Relaxed structures from a DFT study of an adlayer of OH on Si-terminated Mo5Si3(110)

They can include metastable forms and reference structures, such as a clean host or a free molecule. Learned potentials proposed many of the starting structures, and made any amorphous part.

A slab (HMo30OSi24), relaxed in rev-vdW-DF2 with the first 21 atoms held:
56
Lattice="10.0396 0 0 -0.743 10.012 0 0 0 22.5" pbc="T T F"
Si 9.141 0.834 6
Si 7.344 2.503 6
Si 5.547 4.172 6
Si 3.75 5.84 6
Si 1.953 7.509 6
Si 0.156 9.178 6
Mo 6.842 0.161 7.01
Mo 1.4 1.508 7.01
Mo 3.248 3.498 7.01
Mo 7.846 4.845 7.01
Mo -0.346 6.835 7.01
Mo 4.251 8.183 7.01
Si 4.121 0.834 7.129
Si 0.527 4.172 7.129
Si 6.973 7.509 7.129
Mo 8.93 2.409 8.058
Mo 5.758 2.597 8.058
Mo 5.335 5.746 8.058
Mo 2.164 5.935 8.058
Mo 1.741 9.083 8.058
Mo 8.61 9.272 8.058
Mo 5.009 0.01 9.404
Si 0.78 0.839 9.391
Si 7.471 0.839 9.381
Mo 3.233 1.66 9.442
Mo 1.417 3.345 9.447
Si 3.869 4.167 9.391
Si 7.218 4.168 9.381
Mo -0.359 4.995 9.407
Mo 7.853 6.691 9.429
Si 0.283 7.511 9.381
Si 3.622 7.505 9.381
Mo 6.092 8.326 9.428
Mo 8.974 2.412 10.745
Mo 5.719 2.595 10.742
Mo 5.335 5.746 10.726
Mo 2.163 5.891 10.745
Mo 1.741 9.123 10.742
Mo 8.61 9.272 10.726
Mo 6.859 0.156 11.73
Mo 7.829 4.852 11.73
Mo -0.354 6.851 11.731
Mo 4.257 8.167 11.73
Si 4.221 0.743 11.762
Si 0.427 4.263 11.777
Si 6.971 7.51 11.841
Mo 1.428 1.537 11.868
Mo 3.22 3.47 11.868
Si 7.343 2.504 12.746
Si 1.952 7.51 12.746
Si 9.124 0.826 12.778
Si 5.56 4.179 12.777
Si 3.757 5.857 12.778
Si 0.15 9.164 12.778
O 2.274 2.549 13.531
H 2.853 2.013 14.104

A slab (HMo30OSi24), relaxed in rev-vdW-DF2 with the first 21 atoms held:
56
Lattice="10.0396 0 0 -0.743 10.012 0 0 0 22.5" pbc="T T F"
Si 9.141 0.834 6
Si 7.344 2.503 6
Si 5.547 4.172 6
Si 3.75 5.84 6
Si 1.953 7.509 6
Si 0.156 9.178 6
Mo 6.842 0.161 7.01
Mo 1.4 1.508 7.01
Mo 3.248 3.498 7.01
Mo 7.846 4.845 7.01
Mo -0.346 6.835 7.01
Mo 4.251 8.183 7.01
Si 4.121 0.834 7.129
Si 0.527 4.172 7.129
Si 6.973 7.509 7.129
Mo 8.93 2.409 8.058
Mo 5.758 2.597 8.058
Mo 5.335 5.746 8.058
Mo 2.164 5.935 8.058
Mo 1.741 9.083 8.058
Mo 8.61 9.272 8.058
Si 0.77 0.841 9.374
Si 7.462 0.828 9.38
Mo 3.219 1.672 9.386
Mo 1.399 3.362 9.426
Si 3.867 4.176 9.374
Si 7.222 4.169 9.377
Mo -0.36 4.995 9.43
Mo 7.848 6.696 9.432
Si 0.282 7.508 9.377
Si 3.632 7.515 9.38
Mo 6.084 8.335 9.437
Mo 4.986 0.031 9.515
Mo 8.933 2.41 10.726
Mo 5.722 2.576 10.729
Mo 5.35 5.745 10.722
Mo 2.163 5.931 10.726
Mo 1.76 9.121 10.73
Mo 8.611 9.258 10.722
Mo 1.389 1.515 11.729
Mo 3.24 3.509 11.729
Mo 7.852 4.857 11.73
Mo -0.358 6.828 11.73
Mo 6.923 0.175 11.765
Si 3.982 0.964 11.837
Si 0.524 4.174 11.838
Si 6.977 7.505 11.831
Mo 4.243 8.1 11.764
Si 7.353 2.526 12.746
Si 1.93 7.498 12.746
Si 9.165 0.832 12.79
Si 5.557 4.168 12.755
Si 3.754 5.817 12.79
Si 0.159 9.167 12.755
O 4.324 9.967 13.029
H 4.993 0.022 14.001

A slab (HMo30OSi24), relaxed in rev-vdW-DF2 with the first 21 atoms held:
56
Lattice="10.0396 0 0 -0.743 10.012 0 0 0 22.5" pbc="T T F"
Si 9.141 0.834 6
Si 7.344 2.503 6
Si 5.547 4.172 6
Si 3.75 5.84 6
Si 1.953 7.509 6
Si 0.156 9.178 6
Mo 6.842 0.161 7.01
Mo 1.4 1.508 7.01
Mo 3.248 3.498 7.01
Mo 7.846 4.845 7.01
Mo -0.346 6.835 7.01
Mo 4.251 8.183 7.01
Si 4.121 0.834 7.129
Si 0.527 4.172 7.129
Si 6.973 7.509 7.129
Mo 8.93 2.409 8.058
Mo 5.758 2.597 8.058
Mo 5.335 5.746 8.058
Mo 2.164 5.935 8.058
Mo 1.741 9.083 8.058
Mo 8.61 9.272 8.058
Mo 5.001 0.017 9.426
Si 0.766 0.847 9.381
Si 7.475 0.857 9.382
Mo 3.242 1.65 9.44
Mo 1.407 3.357 9.44
Si 7.212 4.149 9.38
Si 3.885 4.158 9.382
Mo -0.353 4.989 9.426
Mo 7.847 6.681 9.427
Si 0.28 7.505 9.377
Si 3.625 7.513 9.377
Mo 6.098 8.336 9.426
Mo 5.341 5.779 10.71
Mo 2.145 5.917 10.724
Mo 1.759 9.101 10.726
Mo 8.605 9.239 10.705
Mo 8.954 2.44 10.784
Mo 5.737 2.571 10.786
Mo 6.833 0.119 11.715
Mo 1.419 1.513 11.736
Mo 3.226 3.493 11.736
Mo 7.854 4.89 11.708
Mo -0.353 6.825 11.739
Mo 4.26 8.196 11.735
Si 6.972 7.51 11.845
Si 4.131 0.828 11.856
Si 0.515 4.18 11.857
Si 9.133 0.756 12.719
Si 5.553 4.246 12.728
Si 3.74 5.845 12.746
Si 0.162 9.174 12.748
Si 7.348 2.495 12.827
Si 1.953 7.508 12.752
O 7.411 2.444 14.504
H 7.336 3.315 14.934

A slab (H4Mo30O4Si24), relaxed in rev-vdW-DF2 with the first 21 atoms held:
62
Lattice="10.0396 0 0 -0.743 10.012 0 0 0 22.5" pbc="T T F"
Si 9.141 0.834 6
Si 7.344 2.503 6
Si 5.547 4.172 6
Si 3.75 5.84 6
Si 1.953 7.509 6
Si 0.156 9.178 6
Mo 6.842 0.161 7.01
Mo 1.4 1.508 7.01
Mo 3.248 3.498 7.01
Mo 7.846 4.845 7.01
Mo -0.346 6.835 7.01
Mo 4.251 8.183 7.01
Si 4.121 0.834 7.129
Si 0.527 4.172 7.129
Si 6.973 7.509 7.129
Mo 8.93 2.409 8.058
Mo 5.758 2.597 8.058
Mo 5.335 5.746 8.058
Mo 2.164 5.935 8.058
Mo 1.741 9.083 8.058
Mo 8.61 9.272 8.058
Mo 5.03 0.015 9.403
Si 0.743 0.837 9.398
Si 7.501 0.875 9.403
Mo 3.217 1.659 9.41
Mo 1.414 3.348 9.447
Si 7.224 4.135 9.393
Si 3.886 4.158 9.391
Mo -0.361 4.991 9.398
Mo 7.849 6.677 9.399
Si 0.268 7.52 9.38
Si 3.626 7.515 9.392
Mo 6.089 8.345 9.427
Mo 5.305 5.793 10.726
Mo 1.775 9.083 10.727
Mo 5.72 2.597 10.797
Mo 2.167 5.905 10.751
Mo 8.585 9.262 10.789
Mo 8.986 2.425 10.89
Si 4.115 0.832 11.682
Mo 7.809 4.861 11.721
Mo -0.344 6.843 11.719
Si 7.052 7.428 11.749
Mo 6.804 0.136 11.783
Mo 1.468 1.51 11.821
Mo 3.206 3.472 11.848
Si 0.404 4.283 11.773
Mo 4.287 8.219 11.864
Si 0.24 9.167 12.741
Si 7.271 2.487 12.839
Si 5.547 4.279 12.752
Si 3.737 5.853 12.788
Si 1.944 7.498 12.767
Si 9.134 0.755 12.87
O 2.187 2.602 13.503
O 5.165 9.244 13.512
H 2.726 2.088 14.132
H 5.773 8.718 14.065
O 9.207 0.653 14.535
O 7.225 2.469 14.544
H 7.249 3.361 14.937
H 8.479 1.165 14.956

A slab (H4Mo30O4Si24), relaxed in rev-vdW-DF2 with the first 21 atoms held:
62
Lattice="10.0396 0 0 -0.743 10.012 0 0 0 22.5" pbc="T T F"
Si 9.141 0.834 6
Si 7.344 2.503 6
Si 5.547 4.172 6
Si 3.75 5.84 6
Si 1.953 7.509 6
Si 0.156 9.178 6
Mo 6.842 0.161 7.01
Mo 1.4 1.508 7.01
Mo 3.248 3.498 7.01
Mo 7.846 4.845 7.01
Mo -0.346 6.835 7.01
Mo 4.251 8.183 7.01
Si 4.121 0.834 7.129
Si 0.527 4.172 7.129
Si 6.973 7.509 7.129
Mo 8.93 2.409 8.058
Mo 5.758 2.597 8.058
Mo 5.335 5.746 8.058
Mo 2.164 5.935 8.058
Mo 1.741 9.083 8.058
Mo 8.61 9.272 8.058
Si 0.79 0.822 9.39
Si 7.462 0.833 9.392
Mo 3.231 1.673 9.411
Mo 1.415 3.348 9.448
Si 3.867 4.197 9.399
Si 7.209 4.181 9.38
Mo -0.355 4.996 9.4
Mo 7.869 6.698 9.4
Si 0.323 7.509 9.395
Si 3.585 7.476 9.404
Mo 6.073 8.328 9.428
Mo 4.264 10.002 9.4
Mo 8.96 2.405 10.749
Mo 5.761 2.563 10.73
Mo 8.562 9.299 10.723
Mo 5.345 5.768 10.776
Mo 1.744 9.12 10.808
Mo 2.15 5.881 10.888
Si 4.126 0.84 11.678
Mo 7.842 4.841 11.72
Mo -0.374 6.869 11.716
Mo 1.423 1.558 11.846
Mo 3.248 3.438 11.833
Si 0.415 4.28 11.779
Si 7.055 7.437 11.751
Mo 4.282 8.219 11.785
Mo 6.809 0.124 11.865
Si 5.567 4.096 12.738
Si 9.129 0.841 12.789
Si 7.36 2.513 12.765
Si 3.839 5.877 12.848
Si 0.045 9.167 12.751
Si 1.942 7.574 12.86
O 2.24 2.596 13.525
O 5.103 9.188 13.515
H 2.798 2.036 14.095
H 5.672 8.626 14.072
O 1.833 7.629 14.524
O 3.947 5.948 14.551
H 3.922 5.077 14.985
H 2.614 7.209 14.951

A slab (H4Mo30O4Si24), relaxed in rev-vdW-DF2 with the first 21 atoms held:
62
Lattice="10.0396 0 0 -0.743 10.012 0 0 0 22.5" pbc="T T F"
Si 9.141 0.834 6
Si 7.344 2.503 6
Si 5.547 4.172 6
Si 3.75 5.84 6
Si 1.953 7.509 6
Si 0.156 9.178 6
Mo 6.842 0.161 7.01
Mo 1.4 1.508 7.01
Mo 3.248 3.498 7.01
Mo 7.846 4.845 7.01
Mo -0.346 6.835 7.01
Mo 4.251 8.183 7.01
Si 4.121 0.834 7.129
Si 0.527 4.172 7.129
Si 6.973 7.509 7.129
Mo 8.93 2.409 8.058
Mo 5.758 2.597 8.058
Mo 5.335 5.746 8.058
Mo 2.164 5.935 8.058
Mo 1.741 9.083 8.058
Mo 8.61 9.272 8.058
Mo 5.002 0.024 9.422
Si 0.771 0.841 9.38
Si 7.467 0.862 9.386
Mo 3.244 1.646 9.435
Mo 1.428 3.361 9.404
Si 7.194 4.138 9.392
Si 3.898 4.182 9.391
Mo -0.371 4.988 9.421
Mo 7.864 6.681 9.425
Si 0.295 7.514 9.386
Si 3.62 7.484 9.381
Mo 6.084 8.334 9.403
Mo 8.613 9.226 10.705
Mo 8.952 2.437 10.78
Mo 5.392 5.753 10.769
Mo 2.098 5.946 10.777
Mo 1.772 9.101 10.784
Mo 5.728 2.567 10.862
Mo 6.844 0.146 11.716
Mo 1.425 1.509 11.72
Mo 3.235 3.501 11.713
Si 0.616 4.095 11.745
Mo 4.261 8.201 11.702
Mo 7.88 4.886 11.776
Mo -0.398 6.817 11.817
Si 6.891 7.591 11.765
Si 4.134 0.829 11.87
Si 9.137 0.747 12.717
Si 3.733 5.858 12.696
Si 0.116 9.183 12.736
Si 7.434 2.527 12.836
Si 5.537 4.227 12.865
Si 1.942 7.521 12.873
O 8.719 5.862 13.48
H 9.285 5.341 14.079
O 7.553 2.603 14.536
O 5.428 4.255 14.529
O 1.877 7.567 14.555
H 7.593 1.731 14.97
H 6.211 3.84 14.955
H 2.748 7.517 14.987

A slab (H4Mo30O4Si24), relaxed in rev-vdW-DF2 with the first 21 atoms held:
62
Lattice="10.0396 0 0 -0.743 10.012 0 0 0 22.5" pbc="T T F"
Si 9.141 0.834 6
Si 7.344 2.503 6
Si 5.547 4.172 6
Si 3.75 5.84 6
Si 1.953 7.509 6
Si 0.156 9.178 6
Mo 6.842 0.161 7.01
Mo 1.4 1.508 7.01
Mo 3.248 3.498 7.01
Mo 7.846 4.845 7.01
Mo -0.346 6.835 7.01
Mo 4.251 8.183 7.01
Si 4.121 0.834 7.129
Si 0.527 4.172 7.129
Si 6.973 7.509 7.129
Mo 8.93 2.409 8.058
Mo 5.758 2.597 8.058
Mo 5.335 5.746 8.058
Mo 2.164 5.935 8.058
Mo 1.741 9.083 8.058
Mo 8.61 9.272 8.058
Mo 5.029 0.015 9.404
Si 0.742 0.838 9.396
Si 7.498 0.874 9.403
Mo 3.216 1.658 9.414
Mo 1.413 3.348 9.442
Si 7.222 4.134 9.394
Si 3.886 4.157 9.391
Mo -0.36 4.993 9.396
Mo 7.849 6.676 9.399
Si 0.269 7.522 9.38
Si 3.627 7.516 9.391
Mo 6.089 8.344 9.426
Mo 5.306 5.791 10.726
Mo 2.171 5.907 10.747
Mo 1.78 9.083 10.733
Mo 5.719 2.591 10.803
Mo 8.586 9.262 10.787
Mo 8.982 2.425 10.883
Si 4.122 0.827 11.688
Mo 7.81 4.856 11.72
Mo -0.339 6.844 11.719
Si 7.057 7.425 11.749
Mo 6.814 0.13 11.786
Mo 1.467 1.5 11.813
Mo 3.203 3.476 11.848
Si 0.408 4.282 11.759
Mo 4.294 8.212 11.863
Si 0.235 9.161 12.742
Si 7.265 2.483 12.842
Si 5.551 4.28 12.751
Si 3.737 5.848 12.791
Si 1.948 7.495 12.768
Si 9.146 0.764 12.87
O 2.313 2.486 13.503
O 5.171 9.237 13.51
H 1.693 3.001 14.053
H 5.772 8.71 14.069
O 9.243 0.712 14.54
O 7.209 2.456 14.544
H 7.157 3.342 14.946
H 8.488 1.185 14.959

A slab (H6Mo30O6Si24), relaxed in rev-vdW-DF2 with the first 21 atoms held:
66
Lattice="10.0396 0 0 -0.743 10.012 0 0 0 22.5" pbc="T T F"
Si 9.141 0.834 6
Si 7.344 2.503 6
Si 5.547 4.172 6
Si 3.75 5.84 6
Si 1.953 7.509 6
Si 0.156 9.178 6
Mo 6.842 0.161 7.01
Mo 1.4 1.508 7.01
Mo 3.248 3.498 7.01
Mo 7.846 4.845 7.01
Mo -0.346 6.835 7.01
Mo 4.251 8.183 7.01
Si 4.121 0.834 7.129
Si 0.527 4.172 7.129
Si 6.973 7.509 7.129
Mo 8.93 2.409 8.058
Mo 5.758 2.597 8.058
Mo 5.335 5.746 8.058
Mo 2.164 5.935 8.058
Mo 1.741 9.083 8.058
Mo 8.61 9.272 8.058
Si 0.788 0.835 9.385
Si 7.455 0.864 9.394
Mo 3.239 1.678 9.402
Si 3.907 4.196 9.396
Si 7.185 4.151 9.391
Mo -0.365 4.989 9.388
Mo 7.861 6.692 9.389
Si 0.322 7.505 9.382
Si 3.6 7.462 9.398
Mo 6.075 8.334 9.433
Mo 4.258 10.004 9.393
Mo 1.421 3.359 9.452
Mo 8.57 9.278 10.698
Mo 8.982 2.411 10.784
Mo 5.758 2.547 10.849
Mo 5.348 5.781 10.831
Mo 1.744 9.124 10.803
Mo 2.13 5.897 10.876
Si 4.117 0.851 11.678
Mo 7.82 4.838 11.707
Mo -0.389 6.863 11.696
Mo 6.829 0.099 11.831
Mo 1.447 1.551 11.83
Mo 3.208 3.493 11.769
Si 0.385 4.301 11.783
Si 7.053 7.433 11.757
Mo 4.251 8.248 11.756
Si 9.142 0.754 12.735
Si 0.053 9.156 12.739
Si 5.531 4.1 12.841
Si 3.784 5.907 12.843
Si 7.482 2.538 12.851
Si 1.913 7.586 12.86
O 2.235 2.647 13.481
O 5.093 9.197 13.497
H 2.812 2.18 14.113
H 5.627 8.601 14.056
O 5.344 3.906 14.518
O 3.916 6.058 14.517
O 1.804 7.63 14.52
O 7.592 2.574 14.562
H 6.16 3.52 14.925
H 4.369 5.271 14.916
H 2.573 7.184 14.947
H 7.642 1.687 14.963

A slab (H6Mo30O6Si24), relaxed in rev-vdW-DF2 with the first 21 atoms held:
66
Lattice="10.0396 0 0 -0.743 10.012 0 0 0 22.5" pbc="T T F"
Si 9.141 0.834 6
Si 7.344 2.503 6
Si 5.547 4.172 6
Si 3.75 5.84 6
Si 1.953 7.509 6
Si 0.156 9.178 6
Mo 6.842 0.161 7.01
Mo 1.4 1.508 7.01
Mo 3.248 3.498 7.01
Mo 7.846 4.845 7.01
Mo -0.346 6.835 7.01
Mo 4.251 8.183 7.01
Si 4.121 0.834 7.129
Si 0.527 4.172 7.129
Si 6.973 7.509 7.129
Mo 8.93 2.409 8.058
Mo 5.758 2.597 8.058
Mo 5.335 5.746 8.058
Mo 2.164 5.935 8.058
Mo 1.741 9.083 8.058
Mo 8.61 9.272 8.058
Si 0.783 0.818 9.377
Si 7.463 0.848 9.374
Mo 1.412 3.347 9.44
Si 3.896 4.193 9.379
Si 7.185 4.155 9.382
Mo -0.358 5.001 9.396
Mo 7.857 6.695 9.412
Si 0.339 7.527 9.383
Si 3.599 7.473 9.387
Mo 6.093 8.322 9.424
Mo 4.245 10.002 9.387
Mo 3.25 1.666 9.451
Mo 8.969 2.436 10.737
Mo 8.599 9.242 10.731
Mo 5.732 2.544 10.833
Mo 5.365 5.76 10.803
Mo 2.146 5.881 10.83
Mo 1.744 9.158 10.876
Mo 6.868 0.136 11.704
Mo 3.191 3.508 11.749
Mo 7.827 4.859 11.694
Mo -0.411 6.848 11.666
Mo 4.267 8.175 11.685
Si 4.257 0.712 11.762
Mo 1.39 1.585 11.783
Si 0.402 4.287 11.794
Si 6.959 7.513 11.863
Si 9.12 0.813 12.672
Si 7.476 2.545 12.825
Si 5.53 4.081 12.82
Si 3.816 5.896 12.833
Si 1.909 7.487 12.807
Si 0.086 9.211 12.859
O 2.335 2.53 13.435
H 2.901 2.019 14.044
O 7.598 2.589 14.533
O 5.334 3.864 14.493
O 3.9 5.984 14.516
O 1.764 7.375 14.476
O 0.042 9.318 14.522
H 7.757 1.717 14.94
H 6.15 3.485 14.906
H 4.367 5.196 14.902
H 2.526 6.881 14.882
H 0.537 8.573 14.941

A slab (H6Mo30O6Si24), relaxed in rev-vdW-DF2 with the first 21 atoms held:
66
Lattice="10.0396 0 0 -0.743 10.012 0 0 0 22.5" pbc="T T F"
Si 9.141 0.834 6
Si 7.344 2.503 6
Si 5.547 4.172 6
Si 3.75 5.84 6
Si 1.953 7.509 6
Si 0.156 9.178 6
Mo 6.842 0.161 7.01
Mo 1.4 1.508 7.01
Mo 3.248 3.498 7.01
Mo 7.846 4.845 7.01
Mo -0.346 6.835 7.01
Mo 4.251 8.183 7.01
Si 4.121 0.834 7.129
Si 0.527 4.172 7.129
Si 6.973 7.509 7.129
Mo 8.93 2.409 8.058
Mo 5.758 2.597 8.058
Mo 5.335 5.746 8.058
Mo 2.164 5.935 8.058
Mo 1.741 9.083 8.058
Mo 8.61 9.272 8.058
Si 0.789 0.835 9.383
Si 7.451 0.866 9.394
Mo 3.24 1.679 9.407
Mo 1.421 3.36 9.447
Si 7.18 4.149 9.391
Si 3.907 4.198 9.399
Mo -0.368 4.988 9.383
Mo 7.861 6.69 9.388
Si 0.323 7.506 9.38
Si 3.603 7.464 9.397
Mo 6.078 8.335 9.432
Mo 4.259 10.006 9.398
Mo 8.573 9.277 10.695
Mo 8.983 2.407 10.781
Mo 5.349 5.784 10.836
Mo 1.748 9.124 10.808
Mo 5.754 2.547 10.866
Mo 2.133 5.9 10.869
Si 4.12 0.845 11.688
Mo 7.829 4.835 11.7
Mo -0.381 6.864 11.693
Mo 6.836 0.09 11.828
Mo 1.441 1.548 11.824
Mo 3.225 3.486 11.776
Si 0.39 4.299 11.762
Si 7.059 7.43 11.758
Mo 4.258 8.242 11.759
Si 9.147 0.753 12.736
Si 0.05 9.152 12.737
Si 7.478 2.53 12.845
Si 5.551 4.124 12.847
Si 3.769 5.89 12.846
Si 1.917 7.591 12.858
O 2.333 2.535 13.482
O 5.099 9.195 13.498
H 1.753 3.084 14.043
H 5.633 8.601 14.058
O 5.439 4.028 14.531
O 3.868 6.04 14.524
O 1.788 7.631 14.516
O 7.591 2.552 14.558
H 6.233 3.588 14.926
H 4.396 5.299 14.921
H 7.558 1.662 14.953
H 2.562 7.202 14.952

A slab (H6Mo30O6Si24), relaxed in rev-vdW-DF2 with the first 21 atoms held:
66
Lattice="10.0396 0 0 -0.743 10.012 0 0 0 22.5" pbc="T T F"
Si 9.141 0.834 6
Si 7.344 2.503 6
Si 5.547 4.172 6
Si 3.75 5.84 6
Si 1.953 7.509 6
Si 0.156 9.178 6
Mo 6.842 0.161 7.01
Mo 1.4 1.508 7.01
Mo 3.248 3.498 7.01
Mo 7.846 4.845 7.01
Mo -0.346 6.835 7.01
Mo 4.251 8.183 7.01
Si 4.121 0.834 7.129
Si 0.527 4.172 7.129
Si 6.973 7.509 7.129
Mo 8.93 2.409 8.058
Mo 5.758 2.597 8.058
Mo 5.335 5.746 8.058
Mo 2.164 5.935 8.058
Mo 1.741 9.083 8.058
Mo 8.61 9.272 8.058
Mo 5.016 0.02 9.434
Si 0.761 0.831 9.389
Si 7.484 0.874 9.399
Mo 3.229 1.649 9.4
Mo 1.425 3.365 9.393
Si 7.196 4.123 9.396
Si 3.901 4.177 9.39
Mo 9.666 4.984 9.429
Mo 7.863 6.67 9.394
Si 0.276 7.533 9.388
Si 3.634 7.48 9.389
Mo 6.079 8.345 9.397
Mo 8.959 2.44 10.848
Mo 5.352 5.768 10.78
Mo 2.095 5.95 10.776
Mo 1.815 9.072 10.78
Mo 8.592 9.248 10.761
Mo 5.735 2.559 10.877
Mo 1.387 1.483 11.725
Mo 3.233 3.523 11.711
Si 6.965 7.519 11.67
Mo 6.816 0.133 11.787
Si 4.006 0.937 11.775
Si 0.627 4.078 11.753
Mo 7.85 4.9 11.756
Mo -0.384 6.811 11.81
Mo 4.289 8.216 11.808
Si 3.704 5.84 12.713
Si 0.197 9.183 12.7
Si 7.389 2.535 12.849
Si 9.113 0.711 12.851
Si 5.518 4.243 12.874
Si 1.935 7.501 12.899
O 8.727 5.842 13.471
O 5.085 9.284 13.492
H 9.289 5.296 14.053
H 5.677 8.791 14.089
O 7.524 2.701 14.525
O 5.425 4.289 14.537
O 9.043 0.557 14.559
O 1.865 7.543 14.585
H 7.971 1.921 14.933
H 9.92 0.499 14.98
H 6.2 3.847 14.956
H 2.738 7.526 15.018

A slab (H8Mo30O8Si24), relaxed in rev-vdW-DF2 with the first 21 atoms held:
70
Lattice="10.0396 0 0 -0.743 10.012 0 0 0 22.5" pbc="T T F"
Si 9.141 0.834 6
Si 7.344 2.503 6
Si 5.547 4.172 6
Si 3.75 5.84 6
Si 1.953 7.509 6
Si 0.156 9.178 6
Mo 6.842 0.161 7.01
Mo 1.4 1.508 7.01
Mo 3.248 3.498 7.01
Mo 7.846 4.845 7.01
Mo -0.346 6.835 7.01
Mo 4.251 8.183 7.01
Si 4.121 0.834 7.129
Si 0.527 4.172 7.129
Si 6.973 7.509 7.129
Mo 8.93 2.409 8.058
Mo 5.758 2.597 8.058
Mo 5.335 5.746 8.058
Mo 2.164 5.935 8.058
Mo 1.741 9.083 8.058
Mo 8.61 9.272 8.058
Mo 5.005 0.014 9.432
Si 0.757 0.804 9.379
Si 7.499 0.852 9.388
Mo 3.235 1.657 9.388
Mo 1.411 3.351 9.373
Si 7.198 4.143 9.385
Si 3.903 4.192 9.379
Mo -0.361 4.997 9.448
Mo 7.864 6.681 9.387
Si 0.307 7.533 9.385
Si 3.61 7.476 9.388
Mo 6.076 8.341 9.399
Mo 5.747 2.545 10.825
Mo 8.953 2.453 10.827
Mo 5.365 5.769 10.821
Mo 2.122 5.909 10.827
Mo 1.792 9.099 10.825
Mo 8.589 9.241 10.821
Mo 1.365 1.51 11.681
Mo 3.244 3.533 11.681
Si 0.646 4.062 11.748
Si 6.945 7.534 11.678
Mo 6.774 0.163 11.76
Si 3.974 0.971 11.784
Mo 7.817 4.914 11.755
Mo -0.417 6.859 11.755
Mo 4.244 8.251 11.759
Si 9.068 0.741 12.83
Si 7.439 2.591 12.838
Si 5.486 4.081 12.841
Si 3.837 5.921 12.829
Si 1.872 7.408 12.838
Si 0.242 9.245 12.841
O 8.779 5.832 13.428
O 5.039 9.304 13.451
H 9.347 5.304 14.022
H 5.568 8.812 14.106
O 8.906 0.531 14.504
O 7.63 2.752 14.515
O 5.346 3.913 14.518
O 4.036 6.099 14.504
O 1.727 7.206 14.515
O 0.4 9.398 14.518
H 9.735 0.149 14.901
H 8.052 1.94 14.903
H 6.172 3.523 14.911
H 4.479 5.301 14.9
H 2.568 6.846 14.903
H 0.85 8.603 14.911

A slab (H8Mo30O8Si24), relaxed in rev-vdW-DF2 with the first 21 atoms held:
70
Lattice="10.0396 0 0 -0.743 10.012 0 0 0 22.5" pbc="T T F"
Si 9.141 0.834 6
Si 7.344 2.503 6
Si 5.547 4.172 6
Si 3.75 5.84 6
Si 1.953 7.509 6
Si 0.156 9.178 6
Mo 6.842 0.161 7.01
Mo 1.4 1.508 7.01
Mo 3.248 3.498 7.01
Mo 7.846 4.845 7.01
Mo -0.346 6.835 7.01
Mo 4.251 8.183 7.01
Si 4.121 0.834 7.129
Si 0.527 4.172 7.129
Si 6.973 7.509 7.129
Mo 8.93 2.409 8.058
Mo 5.758 2.597 8.058
Mo 5.335 5.746 8.058
Mo 2.164 5.935 8.058
Mo 1.741 9.083 8.058
Mo 8.61 9.272 8.058
Si 0.749 0.818 9.375
Si 7.491 0.864 9.386
Mo 3.236 1.657 9.372
Mo 1.411 3.352 9.384
Si 7.188 4.147 9.387
Si 3.888 4.199 9.375
Mo -0.358 4.994 9.433
Mo 7.868 6.677 9.4
Si 0.301 7.543 9.388
Si 3.599 7.483 9.386
Mo 6.081 8.338 9.39
Mo 5.007 0.011 9.459
Mo 8.942 2.462 10.829
Mo 5.73 2.55 10.839
Mo 5.355 5.773 10.803
Mo 2.112 5.919 10.829
Mo 1.787 9.116 10.839
Mo 8.585 9.252 10.803
Mo 1.398 1.475 11.679
Mo 3.281 3.503 11.68
Si 6.987 7.497 11.694
Mo 6.878 0.091 11.757
Si 3.984 0.963 11.762
Si 0.676 4.034 11.778
Mo 7.902 4.859 11.753
Mo -0.355 6.781 11.754
Mo 4.326 8.152 11.756
Si 9.186 0.912 12.84
Si 7.263 2.43 12.835
Si 5.62 4.264 12.825
Si 3.676 5.79 12.84
Si 2.02 7.596 12.834
Si 0.07 9.1 12.826
O 8.925 5.696 13.443
O 4.949 9.387 13.384
H 8.41 6.173 14.119
H 5.357 9.004 14.18
O 9.369 1.104 14.513
O 7.133 2.315 14.518
O 5.78 4.482 14.501
O 3.503 5.598 14.514
O 2.134 7.741 14.517
O -0.128 8.93 14.503
H 8.57 1.548 14.907
H 6.677 3.113 14.897
H 4.939 4.837 14.899
H 3.004 6.365 14.907
H 1.307 8.141 14.898
H -0.543 9.743 14.9

A slab (H8Mo30O8Si24), relaxed in rev-vdW-DF2 with the first 21 atoms held:
70
Lattice="10.0396 0 0 -0.743 10.012 0 0 0 22.5" pbc="T T F"
Si 9.141 0.834 6
Si 7.344 2.503 6
Si 5.547 4.172 6
Si 3.75 5.84 6
Si 1.953 7.509 6
Si 0.156 9.178 6
Mo 6.842 0.161 7.01
Mo 1.4 1.508 7.01
Mo 3.248 3.498 7.01
Mo 7.846 4.845 7.01
Mo -0.346 6.835 7.01
Mo 4.251 8.183 7.01
Si 4.121 0.834 7.129
Si 0.527 4.172 7.129
Si 6.973 7.509 7.129
Mo 8.93 2.409 8.058
Mo 5.758 2.597 8.058
Mo 5.335 5.746 8.058
Mo 2.164 5.935 8.058
Mo 1.741 9.083 8.058
Mo 8.61 9.272 8.058
Mo 4.994 0.025 9.412
Si 0.75 0.805 9.383
Si 7.487 0.861 9.375
Mo 3.238 1.654 9.415
Si 3.901 4.197 9.382
Si 7.186 4.172 9.377
Mo 9.664 5.011 9.384
Si 0.277 7.544 9.378
Si 3.6 7.489 9.375
Mo 6.076 8.341 9.366
Mo 1.402 3.359 9.468
Mo 7.847 6.698 9.463
Mo 8.933 2.483 10.806
Mo 5.742 2.579 10.787
Mo 5.368 5.782 10.83
Mo 2.091 5.924 10.804
Mo 1.759 9.102 10.787
Mo 8.577 9.236 10.832
Mo 6.841 0.173 11.681
Mo 1.464 1.428 11.695
Mo 3.331 3.438 11.695
Si 6.825 7.646 11.735
Mo 4.24 8.182 11.681
Si 4.179 0.781 11.848
Si 0.54 4.16 11.795
Mo 7.931 4.804 11.758
Mo -0.297 6.754 11.758
Si 9.204 0.93 12.784
Si 7.252 2.425 12.845
Si 5.629 4.273 12.831
Si 3.658 5.769 12.784
Si 2.025 7.606 12.845
Si 0.063 9.089 12.832
O 1.562 3.211 13.067
O 8.689 5.915 13.408
H 1.479 3.296 14.039
H 8.106 6.455 13.978
O 3.415 5.519 14.45
O 9.432 1.186 14.451
O 7.138 2.318 14.532
O 5.787 4.514 14.505
O 2.123 7.727 14.533
O -0.165 8.914 14.506
H 8.613 1.577 14.863
H 6.703 3.126 14.913
H 4.933 4.846 14.888
H 2.966 6.307 14.862
H 1.286 8.104 14.914
H -0.565 9.739 14.887
